Relaxed surfaces of SmNiC2 (Amm2)

Miller indices refer to the conventional cell with roughly a = 3.7 Å, b = 4.5 Å, c = 6.1 Å. A slab's termination, or an adsorbate's site, needn't be the most stable one. Unless it was free, the lattice is the bulk crystal's, which may come from another functional.

A (111) slab (12 C, 6 Ni and 6 Sm atoms), relaxed in r2SCAN with the first 8 atoms held:
24
Lattice="3.7666 0 0 1.0808 5.2052 0 0 0 29.6615" pbc="T T F"
Ni 1.879 0.378 12.931
Sm 3.767 2.704 13.219
C 4.82 5.188 13.342
C 1.866 4.431 14.13
Ni 1.879 3.082 15.532
Sm 2.686 0.203 15.82
C 3.739 2.687 15.943
C 0.786 1.93 16.73
Ni 3.035 0.296 7.987
Sm 1.105 2.566 8.048
C 2.217 5.13 8.199
C 2.96 4.2 8.888
Ni 2.964 2.861 10.301
Sm 0.028 0.005 10.638
C 1.066 2.463 10.711
C 1.871 1.735 11.541
Ni 0.8 0.592 18.134
Sm 2.695 2.894 18.417
C 2.64 0.181 18.537
C 4.551 4.663 19.329
Ni 0.812 3.265 20.662
Sm 1.56 0.358 21.02
C 2.643 2.826 21.093
C 3.49 1.929 21.548

A (100) slab (16 C, 8 Ni and 8 Sm atoms), relaxed in r2SCAN:
32
Lattice="4.4981 0 0 0 6.0428 0 0 0 30.4665" pbc="T T F"
Sm 0 0.021 8.031
Ni 2.249 0.711 9.601
Ni 0 3.679 9.598
C 1.578 4.85 9.589
C 2.921 4.85 9.589
C 0.678 1.828 9.696
C 3.82 1.828 9.696
Sm 2.249 3.017 11.443
Sm 0 6.025 11.521
Ni 2.249 0.658 13.361
C 0.68 1.817 13.352
C 3.818 1.817 13.352
Ni 0 3.681 13.369
C 1.568 4.828 13.357
C 2.93 4.828 13.357
Sm 2.249 3.012 15.223
Sm 0 6.033 15.243
Ni 2.249 0.659 17.098
C 0.681 1.807 17.109
C 3.817 1.807 17.109
Ni 0 3.68 17.106
C 1.569 4.838 17.115
C 2.929 4.838 17.115
Sm 2.249 3.003 18.946
Sm 0 6.038 19.023
C 1.571 4.849 20.77
C 2.927 4.849 20.77
Ni 2.249 0.658 20.868
C 0.671 1.829 20.878
C 3.827 1.829 20.878
Ni 0 3.732 20.865
Sm 2.249 3.042 22.436

A (102) slab (14 C, 7 Ni and 7 Sm atoms), relaxed in r2SCAN with the first 12 atoms held:
28
Lattice="4.4981 0 0 -2.2491 4.817 0 0 0 30.4758" pbc="T T F"
C 1.568 0.707 12.436
C 2.93 0.707 12.436
Sm 0 2.922 12.677
Ni 2.249 4.802 13.333
C -1.568 3.629 14.79
C 1.568 3.629 14.79
Sm 2.249 1.027 15.03
Ni 0 2.907 15.686
C -0.681 1.734 17.143
C 0.681 1.734 17.143
Sm 2.249 3.949 17.384
Ni 2.249 1.012 18.039
C -1.601 4.512 7.861
C 1.601 4.512 7.861
Sm 2.249 1.868 8.025
Ni 0 3.774 8.597
C -0.685 2.564 10.025
C 0.685 2.564 10.025
Sm 2.249 4.805 10.38
Ni 2.249 1.854 10.95
C -0.68 4.691 19.532
C 0.68 4.691 19.532
Sm 0 2.084 19.687
Ni 2.249 4.06 20.475
C 1.595 2.758 21.952
C 2.903 2.758 21.952
Sm 2.249 0.144 22.13
Ni 0 2.035 22.28

A (211) slab (28 C, 14 Ni and 14 Sm atoms), relaxed in r2SCAN with the first 20 atoms held:
56
Lattice="7.5332 0 0 -1.6051 8.1334 0 0 0 27.1104" pbc="T T F"
Ni -0.807 4.551 11.707
Ni 2.96 4.551 11.707
C 1.053 4.045 11.97
C 4.82 4.045 11.97
C 1.866 3.075 12.474
C 5.633 3.075 12.474
Sm 1.081 6.662 12.723
Sm 4.847 6.662 12.723
Ni 1.879 1.349 13.371
Ni 5.646 1.349 13.371
C -0.027 0.843 13.634
C 3.739 0.843 13.634
C -0.819 8.007 14.138
C 2.947 8.007 14.138
Sm 0 3.461 14.387
Sm 3.767 3.461 14.387
Ni -0.807 6.281 15.035
Ni 2.96 6.281 15.035
C 1.053 5.775 15.298
C 4.82 5.775 15.298
Sm -0.002 0.21 7.956
Ni 3.033 2.733 8.595
Ni 6.784 2.867 8.581
C 1.092 2.405 8.708
C 4.903 2.413 8.714
C 5.619 1.329 9.085
C 1.836 1.378 9.22
Sm 1.081 4.933 9.412
Sm 4.883 4.898 9.473
Ni 4.01 7.731 9.99
Ni 0.286 7.77 10.025
C 5.911 7.217 10.206
C 2.138 7.267 10.375
C -0.806 6.285 10.817
C 2.94 6.263 10.808
Sm 3.777 1.692 11.031
Sm -0.015 1.75 11.098
C 1.874 4.801 15.782
C 5.635 4.815 15.813
Sm 6.456 0.242 16.019
Sm 2.689 0.265 16.094
Ni 1.873 3.069 16.695
Ni 5.654 3.088 16.704
C -0.021 2.618 17.009
C 3.734 2.578 16.968
C 0.803 1.621 17.461
C 4.532 1.644 17.501
Sm -0.036 5.214 17.675
Sm 3.745 5.185 17.693
Ni -0.77 8.038 18.298
Ni 2.972 8.034 18.33
C 1.053 7.427 18.508
C 4.833 7.484 18.607
C 1.902 6.461 18.748
C 5.676 6.481 18.758
Sm 6.426 1.779 19.131
